Relaxed structures from a DFT study of CHOH adsorbed on Ru(0001) precovered with 1.3 (EtCp) per nm²

They can include metastable forms and reference structures, such as a clean host or a free molecule. Learned potentials proposed many of the starting structures, and made any amorphous part.

A slab (C15H20ORu100), relaxed in rev-vdW-DF2 with the first 50 atoms held:
136
Lattice="13.5531 0 0 -6.7765 11.7373 0 0 0 25" pbc="T T F"
Ru 0 1.565 6
Ru 2.711 1.565 6
Ru 5.421 1.565 6
Ru 8.132 1.565 6
Ru 10.842 1.565 6
Ru -1.355 3.912 6
Ru 1.355 3.912 6
Ru 4.066 3.912 6
Ru 6.777 3.912 6
Ru 9.487 3.912 6
Ru -2.711 6.26 6
Ru 0 6.26 6
Ru 2.711 6.26 6
Ru 5.421 6.26 6
Ru 8.132 6.26 6
Ru -4.066 8.607 6
Ru -1.355 8.607 6
Ru 1.355 8.607 6
Ru 4.066 8.607 6
Ru 6.776 8.607 6
Ru -5.421 10.955 6
Ru -2.711 10.955 6
Ru 0 10.955 6
Ru 2.711 10.955 6
Ru 5.421 10.955 6
Ru 1.355 0.782 8.138
Ru 4.066 0.782 8.138
Ru 6.777 0.782 8.138
Ru 9.487 0.782 8.138
Ru 12.198 0.782 8.138
Ru 0 3.13 8.138
Ru 2.711 3.13 8.138
Ru 5.421 3.13 8.138
Ru 8.132 3.13 8.138
Ru 10.843 3.13 8.138
Ru -1.355 5.477 8.138
Ru 1.355 5.477 8.138
Ru 4.066 5.477 8.138
Ru 6.777 5.477 8.138
Ru 9.487 5.477 8.138
Ru -2.711 7.825 8.138
Ru 0 7.825 8.138
Ru 2.711 7.825 8.138
Ru 5.421 7.825 8.138
Ru 8.132 7.825 8.138
Ru -4.066 10.172 8.138
Ru -1.355 10.172 8.138
Ru 1.355 10.172 8.138
Ru 4.066 10.172 8.138
Ru 6.777 10.172 8.138
Ru -1.349 8.6 10.24
Ru -0.007 1.567 10.277
Ru 2.709 1.566 10.282
Ru 5.415 1.567 10.277
Ru 8.124 1.571 10.281
Ru 10.844 1.577 10.275
Ru -1.36 3.913 10.261
Ru 1.352 3.919 10.271
Ru 4.068 3.918 10.267
Ru 6.769 3.914 10.271
Ru 9.486 3.915 10.28
Ru -0.002 6.249 10.279
Ru -2.712 6.253 10.271
Ru 2.719 6.264 10.273
Ru 5.416 6.256 10.284
Ru 8.123 6.267 10.272
Ru -4.064 8.609 10.256
Ru 1.358 8.614 10.267
Ru 4.064 8.611 10.273
Ru 6.778 8.608 10.265
Ru 5.418 10.946 10.259
Ru -5.418 10.953 10.275
Ru -2.708 10.952 10.269
Ru -0.002 10.954 10.271
Ru 2.704 10.951 10.274
Ru 1.377 0.822 12.319
Ru 4.058 0.813 12.33
Ru 6.773 0.805 12.322
Ru 9.444 0.796 12.342
Ru 12.197 0.767 12.345
Ru 2.703 3.132 12.34
Ru 5.422 3.133 12.337
Ru 1.399 5.497 12.339
Ru 4.057 5.474 12.342
Ru 6.768 5.485 12.34
Ru 9.432 5.503 12.346
Ru 0.033 7.793 12.337
Ru 2.685 7.81 12.33
Ru 5.434 7.784 12.322
Ru 8.119 7.8 12.317
Ru 1.34 10.154 12.325
Ru 0.067 3.109 12.402
Ru 8.1 3.131 12.364
Ru 10.823 3.13 12.446
Ru -1.338 5.523 12.4
Ru -2.709 7.807 12.378
Ru 4.046 10.147 12.379
Ru -4.071 10.174 12.418
Ru -1.344 10.176 12.37
Ru 6.75 10.183 12.405
H 9.45 3.861 13.456
C -1.313 3.906 13.637
H 9.236 1.021 14.288
C -1.668 8.836 14.437
C 12.289 0.382 14.487
C -2.97 8.177 14.503
C -3.964 9.278 14.492
C 5.945 9.8 14.521
C 4.485 10.002 14.545
C -1.825 10.278 14.48
C -3.278 10.542 14.506
C 6.569 11.092 14.496
C 4.238 11.418 14.563
H -0.749 8.331 14.758
H 6.403 8.893 14.917
H -4.959 9.134 14.916
H 1.606 10.399 14.89
H -5.986 11.298 14.885
H -3.69 11.461 14.928
H 12.424 1.349 14.978
O -1.272 3.906 15.003
H 3.805 9.267 14.975
H -1.108 10.93 14.981
C 9.76 0.344 15.051
H 9.414 6.468 15.079
H -2.397 6.223 15.187
H -0.401 4.264 15.277
C -3.193 6.96 15.375
C 1.929 11.153 15.634
H 10.057 1.116 15.786
H 1.041 11.727 15.935
H 2.315 10.617 16.515
C -3.237 7.314 16.869
H -4.053 8.018 17.092
H -2.293 7.781 17.191
H -3.394 6.41 17.475

A slab (C15H20ORu100), relaxed in rev-vdW-DF2 with the first 50 atoms held:
136
Lattice="13.5531 0 0 -6.7765 11.7373 0 0 0 25" pbc="T T F"
Ru 0 1.565 6
Ru 2.711 1.565 6
Ru 5.421 1.565 6
Ru 8.132 1.565 6
Ru 10.842 1.565 6
Ru -1.355 3.912 6
Ru 1.355 3.912 6
Ru 4.066 3.912 6
Ru 6.777 3.912 6
Ru 9.487 3.912 6
Ru -2.711 6.26 6
Ru 0 6.26 6
Ru 2.711 6.26 6
Ru 5.421 6.26 6
Ru 8.132 6.26 6
Ru -4.066 8.607 6
Ru -1.355 8.607 6
Ru 1.355 8.607 6
Ru 4.066 8.607 6
Ru 6.776 8.607 6
Ru -5.421 10.955 6
Ru -2.711 10.955 6
Ru 0 10.955 6
Ru 2.711 10.955 6
Ru 5.421 10.955 6
Ru 1.355 0.782 8.138
Ru 4.066 0.782 8.138
Ru 6.777 0.782 8.138
Ru 9.487 0.782 8.138
Ru 12.198 0.782 8.138
Ru 0 3.13 8.138
Ru 2.711 3.13 8.138
Ru 5.421 3.13 8.138
Ru 8.132 3.13 8.138
Ru 10.843 3.13 8.138
Ru -1.355 5.477 8.138
Ru 1.355 5.477 8.138
Ru 4.066 5.477 8.138
Ru 6.777 5.477 8.138
Ru 9.487 5.477 8.138
Ru -2.711 7.825 8.138
Ru 0 7.825 8.138
Ru 2.711 7.825 8.138
Ru 5.421 7.825 8.138
Ru 8.132 7.825 8.138
Ru -4.066 10.172 8.138
Ru -1.355 10.172 8.138
Ru 1.355 10.172 8.138
Ru 4.066 10.172 8.138
Ru 6.777 10.172 8.138
Ru -0.004 1.57 10.267
Ru 2.707 1.567 10.282
Ru 5.423 1.57 10.27
Ru 8.129 1.568 10.264
Ru 10.849 1.568 10.296
Ru -1.346 3.914 10.25
Ru 1.349 3.912 10.275
Ru 4.069 3.913 10.278
Ru 6.771 3.907 10.278
Ru 9.491 3.912 10.289
Ru -2.71 6.248 10.273
Ru -0.002 6.244 10.296
Ru 2.719 6.262 10.271
Ru 5.421 6.253 10.266
Ru 8.124 6.263 10.267
Ru -4.067 8.614 10.261
Ru -1.352 8.595 10.266
Ru 1.357 8.601 10.27
Ru 4.07 8.601 10.271
Ru 6.77 8.608 10.253
Ru 5.43 10.947 10.279
Ru -5.412 10.954 10.265
Ru -2.705 10.954 10.285
Ru 0 10.957 10.258
Ru 2.703 10.952 10.282
Ru 12.21 0.744 12.334
Ru 1.355 0.814 12.337
Ru 4.03 0.813 12.325
Ru 9.532 0.797 12.338
Ru 2.709 3.127 12.344
Ru 5.415 3.15 12.339
Ru 6.773 5.426 12.34
Ru 1.4 5.501 12.343
Ru 4.042 5.456 12.339
Ru 9.468 5.49 12.325
Ru -2.701 7.793 12.323
Ru 0.004 7.766 12.345
Ru 2.718 7.793 12.33
Ru 8.162 7.813 12.339
Ru -4.06 10.205 12.331
Ru 4.057 10.198 12.317
Ru 6.769 0.779 12.426
Ru 0.055 3.097 12.418
Ru 10.81 3.11 12.439
Ru 8.125 3.167 12.356
Ru -1.36 5.539 12.417
Ru 5.405 7.83 12.395
Ru -1.377 10.166 12.358
Ru 1.364 10.167 12.361
Ru 6.776 10.181 12.409
H 9.506 2.385 13.488
C -1.337 3.894 13.64
C 6.687 7.342 14.439
C -0.052 9.668 14.412
C 7.509 0.131 14.529
C 6.078 0.182 14.54
C 8.022 7.948 14.467
C 5.673 8.367 14.518
C 7.787 9.402 14.455
C 6.372 9.672 14.53
C -1.211 10.538 14.483
C 1.176 10.456 14.495
H -0.083 8.612 14.712
H 6.517 6.307 14.758
H -5.007 10.113 14.801
H 8.143 0.925 14.925
H -3.441 7.79 14.95
H 5.502 1.012 14.95
O -1.334 3.959 14.996
H 9.237 6.261 15.009
H 4.717 8.207 15.017
H -2.137 10.239 14.98
H 3.258 10.532 15.019
H 5.962 10.557 15.019
H 2.536 8.914 15.08
H -0.405 4.043 15.299
C 9.15 7.335 15.264
C 2.349 9.977 15.322
C 8.963 7.498 16.779
C 2.116 10.139 16.83
H 8.031 7.019 17.113
H -4.637 8.561 17.061
H 1.96 11.196 17.095
H 1.228 9.575 17.153
H -3.755 7.036 17.325
H 2.98 9.77 17.401

A slab (C15H20ORu100), relaxed in rev-vdW-DF2 with the first 50 atoms held:
136
Lattice="13.5531 0 0 -6.7765 11.7373 0 0 0 25" pbc="T T F"
Ru 0 1.565 6
Ru 2.711 1.565 6
Ru 5.421 1.565 6
Ru 8.132 1.565 6
Ru 10.842 1.565 6
Ru -1.355 3.912 6
Ru 1.355 3.912 6
Ru 4.066 3.912 6
Ru 6.777 3.912 6
Ru 9.487 3.912 6
Ru -2.711 6.26 6
Ru 0 6.26 6
Ru 2.711 6.26 6
Ru 5.421 6.26 6
Ru 8.132 6.26 6
Ru -4.066 8.607 6
Ru -1.355 8.607 6
Ru 1.355 8.607 6
Ru 4.066 8.607 6
Ru 6.776 8.607 6
Ru -5.421 10.955 6
Ru -2.711 10.955 6
Ru 0 10.955 6
Ru 2.711 10.955 6
Ru 5.421 10.955 6
Ru 1.355 0.782 8.138
Ru 4.066 0.782 8.138
Ru 6.777 0.782 8.138
Ru 9.487 0.782 8.138
Ru 12.198 0.782 8.138
Ru 0 3.13 8.138
Ru 2.711 3.13 8.138
Ru 5.421 3.13 8.138
Ru 8.132 3.13 8.138
Ru 10.843 3.13 8.138
Ru -1.355 5.477 8.138
Ru 1.355 5.477 8.138
Ru 4.066 5.477 8.138
Ru 6.777 5.477 8.138
Ru 9.487 5.477 8.138
Ru -2.711 7.825 8.138
Ru 0 7.825 8.138
Ru 2.711 7.825 8.138
Ru 5.421 7.825 8.138
Ru 8.132 7.825 8.138
Ru -4.066 10.172 8.138
Ru -1.355 10.172 8.138
Ru 1.355 10.172 8.138
Ru 4.066 10.172 8.138
Ru 6.777 10.172 8.138
Ru -0.001 1.57 10.278
Ru 2.717 1.571 10.272
Ru 5.415 1.566 10.268
Ru 8.14 1.57 10.262
Ru 10.838 1.562 10.28
Ru -1.353 3.915 10.28
Ru 1.356 3.915 10.255
Ru 4.061 3.914 10.287
Ru 6.783 3.919 10.279
Ru 9.483 3.908 10.275
Ru -2.709 6.262 10.276
Ru 0.002 6.258 10.274
Ru 2.71 6.261 10.265
Ru 5.422 6.269 10.274
Ru 8.135 6.269 10.27
Ru -4.061 8.601 10.273
Ru -1.354 8.603 10.279
Ru 1.357 8.6 10.287
Ru 4.061 8.608 10.267
Ru 6.777 8.604 10.259
Ru 0.001 10.949 10.271
Ru -5.416 10.955 10.288
Ru -2.702 10.952 10.264
Ru 2.713 10.95 10.274
Ru 5.414 10.951 10.257
Ru 1.331 0.804 12.346
Ru 6.762 0.766 12.334
Ru 12.197 0.796 12.323
Ru -0.029 3.141 12.334
Ru 10.891 3.145 12.322
Ru 5.427 3.182 12.325
Ru -1.345 5.48 12.341
Ru 1.372 5.457 12.341
Ru 4.052 5.47 12.338
Ru 6.77 5.468 12.317
Ru 9.511 5.478 12.325
Ru -2.668 7.797 12.337
Ru -0.002 7.83 12.34
Ru 2.695 7.811 12.339
Ru 1.372 10.12 12.334
Ru -1.35 10.165 12.326
Ru 4.04 10.165 12.327
Ru 6.764 10.193 12.331
Ru 4.058 0.808 12.397
Ru 9.501 0.785 12.412
Ru 8.146 3.137 12.421
Ru 2.74 3.163 12.428
Ru 5.428 7.819 12.412
Ru 8.143 7.798 12.386
Ru -4.018 10.161 12.355
C 3.178 1.819 13.959
H -3.706 10.37 14.241
C 8.394 0.36 14.494
C 7.037 0.908 14.459
O 1.941 1.155 14.47
C 9.336 1.442 14.544
C 7.183 2.363 14.477
C 6.145 7.635 14.531
C 7.621 7.745 14.542
C 5.613 8.969 14.482
C 7.962 9.144 14.533
C 6.728 9.923 14.467
C 8.58 2.721 14.567
H 1.341 1.87 14.779
H 3.754 2.159 14.839
H 6.381 3.03 14.81
H 4.613 9.236 14.83
H 1.835 11.078 14.821
H 6.196 0.404 14.941
H -3.052 7.941 14.904
H 6.656 10.902 14.948
H 10.329 1.355 14.989
H 5.617 6.793 14.981
H 8.256 6.995 15.014
C -4.296 9.734 15.006
H 10.112 4.144 15.068
H 8.466 4.785 15.129
C 9.078 3.899 15.373
C -3.308 8.75 15.614
H -4.539 10.547 15.715
H -2.368 9.257 15.877
H -3.726 8.288 16.522
C 9.028 3.629 16.884
H 9.639 2.753 17.149
H 7.998 3.434 17.218
H 9.414 4.492 17.447

A slab (C15H20ORu100), relaxed in rev-vdW-DF2 with the first 50 atoms held:
136
Lattice="13.5531 0 0 -6.7765 11.7373 0 0 0 25" pbc="T T F"
Ru 0 1.565 6
Ru 2.711 1.565 6
Ru 5.421 1.565 6
Ru 8.132 1.565 6
Ru 10.842 1.565 6
Ru -1.355 3.912 6
Ru 1.355 3.912 6
Ru 4.066 3.912 6
Ru 6.777 3.912 6
Ru 9.487 3.912 6
Ru -2.711 6.26 6
Ru 0 6.26 6
Ru 2.711 6.26 6
Ru 5.421 6.26 6
Ru 8.132 6.26 6
Ru -4.066 8.607 6
Ru -1.355 8.607 6
Ru 1.355 8.607 6
Ru 4.066 8.607 6
Ru 6.776 8.607 6
Ru -5.421 10.955 6
Ru -2.711 10.955 6
Ru 0 10.955 6
Ru 2.711 10.955 6
Ru 5.421 10.955 6
Ru 1.355 0.782 8.138
Ru 4.066 0.782 8.138
Ru 6.777 0.782 8.138
Ru 9.487 0.782 8.138
Ru 12.198 0.782 8.138
Ru 0 3.13 8.138
Ru 2.711 3.13 8.138
Ru 5.421 3.13 8.138
Ru 8.132 3.13 8.138
Ru 10.843 3.13 8.138
Ru -1.355 5.477 8.138
Ru 1.355 5.477 8.138
Ru 4.066 5.477 8.138
Ru 6.777 5.477 8.138
Ru 9.487 5.477 8.138
Ru -2.711 7.825 8.138
Ru 0 7.825 8.138
Ru 2.711 7.825 8.138
Ru 5.421 7.825 8.138
Ru 8.132 7.825 8.138
Ru -4.066 10.172 8.138
Ru -1.355 10.172 8.138
Ru 1.355 10.172 8.138
Ru 4.066 10.172 8.138
Ru 6.777 10.172 8.138
Ru -0.011 1.576 10.288
Ru 2.709 1.568 10.271
Ru 5.411 1.555 10.288
Ru 8.132 1.566 10.283
Ru 10.848 1.571 10.278
Ru -1.35 3.91 10.254
Ru 1.346 3.914 10.274
Ru 4.069 3.91 10.272
Ru 6.772 3.915 10.272
Ru 9.489 3.914 10.272
Ru -2.712 6.248 10.29
Ru 0 6.25 10.287
Ru 2.714 6.266 10.265
Ru 5.423 6.262 10.263
Ru 8.121 6.258 10.269
Ru -4.064 8.611 10.281
Ru -1.352 8.597 10.255
Ru 1.35 8.614 10.277
Ru 4.059 8.613 10.264
Ru 6.77 8.608 10.261
Ru 5.418 10.949 10.263
Ru -5.426 10.956 10.275
Ru -2.711 10.956 10.26
Ru 0 10.951 10.27
Ru 2.709 10.952 10.277
Ru 12.196 0.725 12.333
Ru 6.814 0.786 12.319
Ru 5.434 3.105 12.325
Ru 8.145 3.121 12.344
Ru 2.683 3.15 12.329
Ru 1.376 5.495 12.332
Ru 9.464 5.511 12.329
Ru -2.689 7.77 12.333
Ru 0.024 7.796 12.337
Ru 8.156 7.815 12.314
Ru 2.668 7.861 12.333
Ru -4.085 10.161 12.34
Ru 1.374 10.169 12.336
Ru 4.067 10.209 12.334
Ru 6.741 10.185 12.321
Ru 1.313 0.817 12.35
Ru 4.082 0.783 12.402
Ru 9.49 0.768 12.357
Ru 0.05 3.117 12.409
Ru 10.814 3.117 12.44
Ru -1.355 5.545 12.422
Ru 4.063 5.459 12.352
Ru 6.779 5.48 12.438
Ru 5.426 7.847 12.384
Ru -1.344 10.164 12.395
H 9.492 2.349 13.49
C -1.361 3.932 13.643
H 1.086 0.903 14.351
C 4.507 7.11 14.448
C 4.472 5.646 14.465
C 5.876 7.554 14.516
C -2.406 9.698 14.463
C -3.782 10.209 14.478
C -1.498 10.81 14.52
C 4.465 0.307 14.556
C 5.876 5.189 14.565
C 6.723 6.345 14.567
C -3.699 11.664 14.569
H 5.698 3.045 14.681
H 3.657 7.724 14.76
H -2.151 8.687 14.793
H 2.835 2.731 14.857
H 4.823 1.216 15.04
O -1.298 3.916 15.003
H 3.675 5.122 15
H 7.731 6.346 14.987
H 6.175 8.504 14.961
H -4.586 9.661 14.976
H -0.501 10.755 14.96
C 1.942 0.76 15.092
H 7.3 3.668 15.087
C 6.224 3.875 15.211
H -0.801 4.71 15.291
C 2.321 2.13 15.634
H 1.424 0.167 15.87
H 1.422 2.684 15.937
H 2.995 2.041 16.5
C 5.841 3.832 16.698
H 4.762 3.988 16.841
H 6.11 2.861 17.139
H 6.373 4.619 17.253
